Relaxed surfaces of Cs2CdCaF6 (Fm-3m)

Miller indices refer to the conventional cell with roughly a = 9.0 Å. A slab's termination, or an adsorbate's site, needn't be the most stable one. Unless it was free, the lattice is the bulk crystal's, which may come from another functional.

A (100) slab (3 Ca, 3 Cd, 6 Cs and 18 F atoms), relaxed in r2SCAN with the first 10 atoms held:
30
Lattice="6.3583 0 0 0 6.3583 0 0 0 27.6251" pbc="T T F"
F 0 0 12.686
Cs 3.179 0 12.691
Cs 0 3.179 12.691
F 3.179 3.179 12.696
Ca 0 0 14.939
F 1.593 1.593 14.939
F 4.765 1.593 14.939
Cd 3.179 3.179 14.939
F 1.593 4.765 14.939
F 4.765 4.765 14.939
F 0 0 8.233
F 3.179 3.179 8.221
Cs 3.179 0 8.263
Cs 0 3.179 8.263
Cd 0 0 10.43
F 1.588 1.588 10.437
F 4.77 1.588 10.437
Ca 3.179 3.179 10.429
F 1.588 4.77 10.437
F 4.77 4.77 10.437
F 0 0 17.167
Cs 3.179 0 17.231
Cs 0 3.179 17.231
F 3.179 3.179 17.21
Cd 0 0 19.373
F 1.573 1.573 19.441
F 4.785 1.573 19.441
Ca 3.179 3.179 19.408
F 1.573 4.785 19.441
F 4.785 4.785 19.441

A (110) slab (4 Ca, 4 Cd, 8 Cs and 24 F atoms), relaxed in r2SCAN:
40
Lattice="6.3583 0 0 0 8.9919 0 0 0 29.1038" pbc="T T F"
F 1.65 0 8.479
F 4.461 4.496 8.549
Cs 3.126 2.213 9.638
Cs 3.126 6.779 9.638
Ca 6.142 4.496 9.841
Cd 0.108 0 9.886
F 6.292 2.242 9.851
F 6.292 6.75 9.851
F 4.689 0 11.183
F 1.637 4.496 11.195
F 1.525 0 11.568
F 4.827 4.496 11.563
F 3.173 2.253 12.939
Cd 3.107 4.496 12.938
F 3.173 6.739 12.939
Ca 3.234 0 12.963
Cs 0 2.254 12.99
Cs 0 6.738 12.99
F 4.889 0 14.485
F 1.481 4.496 14.466
F 1.698 0 14.638
F 4.648 4.496 14.619
Cs 3.179 2.242 16.114
Ca 6.303 4.496 16.141
Cs 3.179 6.75 16.114
Cd 0.072 0 16.166
F 0.006 2.243 16.164
F 0.006 6.749 16.164
F 4.71 0 17.541
F 1.654 4.496 17.536
F 1.543 0 17.908
F 4.848 4.496 17.921
Cd 3.072 4.496 19.218
Ca 3.396 0 19.263
F 3.246 2.254 19.253
F 3.246 6.738 19.253
Cs 0.053 2.283 19.466
Cs 0.053 6.709 19.466
F 5.077 0 20.555
F 1.529 4.496 20.625

A (210) slab (6 Ca, 6 Cd, 12 Cs and 36 F atoms), relaxed in r2SCAN:
60
Lattice="8.9919 0 0 -4.496 10.0533 0 0 0 28.4486" pbc="T T F"
F 4.456 4.139 8.313
Cs 2.251 9.373 8.327
F 2.085 6.182 8.89
F -2.103 6.006 9.094
Ca 4.514 6.003 9.234
F 4.663 0.928 9.294
F -0.202 1.099 9.292
Cd 0.001 6.147 9.397
Cs 2.343 2.706 9.772
Cs 6.624 2.96 10.104
F 4.349 8.054 10.073
F 0.117 8.057 10.293
F 0.08 4.832 11.075
Cd 0.006 0.002 11.172
F 4.484 5.148 11.233
Ca 4.463 0.025 11.257
F -2.272 10.038 11.315
F 2.241 10.002 11.293
F 4.475 2.071 12.186
F -0.01 1.951 12.293
Cs -2.282 7.1 12.271
Cs 2.283 7.072 12.292
F 6.742 4.068 13.146
Ca 0.011 3.977 13.181
Cd 4.491 4.047 13.199
F 2.255 4.067 13.223
F 4.506 8.98 13.189
F -0.026 9.031 13.267
Cs 2.236 1.019 14.233
Cs 6.756 0.992 14.216
F -0.025 6.032 14.158
F 4.521 6.031 14.29
F 4.522 3.033 15.181
Cd 0.005 8.017 15.25
F 2.241 7.997 15.226
F -0.01 3.084 15.26
F -2.246 7.996 15.303
Ca 4.485 8.087 15.268
F 0.01 0.06 16.156
Cs -2.214 4.964 16.178
Cs 2.213 4.992 16.157
F 0.021 9.993 16.262
F 6.768 2.026 17.133
Ca 4.529 1.985 17.192
F 2.255 2.062 17.155
F 0.012 6.916 17.216
Cd -0.006 2.008 17.277
F 4.416 7.232 17.374
F 4.379 4.007 18.156
Cs -2.128 9.104 18.344
F 0.147 4.01 18.376
Cs 2.153 9.358 18.677
Cd 4.495 5.917 19.052
F 0.202 0.912 19.156
F 4.329 1.083 19.154
Ca -0.018 6.061 19.215
F -2.393 6.058 19.355
F 2.411 5.882 19.559
Cs 2.245 2.691 20.121
F 0.04 7.925 20.136

A (211) slab (6 Ca, 6 Cd, 12 Cs and 36 F atoms), relaxed in r2SCAN:
60
Lattice="6.3583 0 0 0 15.5745 0 0 0 27.397" pbc="T T F"
F 6.244 6.457 7.745
F 6.234 14.299 7.761
Cs 6.249 3.922 8.877
Cs 6.253 11.759 9.012
Cd 6.254 0.054 9.279
F 3.062 4.081 9.285
Ca 6.25 7.846 9.257
F 3.068 11.882 9.316
F 1.457 1.293 10.01
F 4.695 1.299 10.012
F 1.496 9.085 9.976
F 4.646 9.088 9.975
Ca 3.073 2.632 10.867
Cs 3.073 6.431 10.935
F 6.251 6.434 10.915
Cd 3.072 10.424 10.879
Cs 3.076 14.229 10.97
F 6.255 14.23 10.978
F 1.47 3.867 11.899
F 4.676 3.87 11.895
F 1.462 11.658 11.922
F 4.686 11.658 11.919
F 3.073 1.277 12.733
F 3.074 9.086 12.693
Cs 6.253 1.339 12.837
Cd 6.252 5.154 12.797
Cs 6.253 9.123 12.812
Ca 6.253 12.95 12.851
F 1.475 6.49 13.665
F 4.671 6.49 13.664
F 1.492 14.276 13.733
F 4.654 14.276 13.732
Ca 3.074 7.816 14.546
Cd 3.073 0.037 14.6
Cs 3.074 3.853 14.56
Cs 3.073 11.643 14.585
F 6.252 3.914 14.665
F 6.253 11.68 14.704
F 1.497 1.322 15.502
F 4.65 1.324 15.498
F 1.507 9.108 15.478
F 4.642 9.108 15.475
F 3.076 6.536 16.419
Cs 6.255 6.537 16.427
Ca 6.252 2.56 16.53
Cd 6.252 10.342 16.518
F 3.072 14.332 16.482
Cs 6.252 14.335 16.462
F 1.516 3.893 17.385
F 4.636 3.898 17.387
F 1.467 11.678 17.422
F 4.676 11.681 17.421
F 6.242 1.11 18.112
Cd 3.075 5.137 18.118
F 6.247 8.884 18.081
Ca 3.07 12.92 18.14
Cs 3.074 9.007 18.386
Cs 3.07 1.269 18.52
F 3.055 6.467 19.637
F 3.065 14.309 19.652
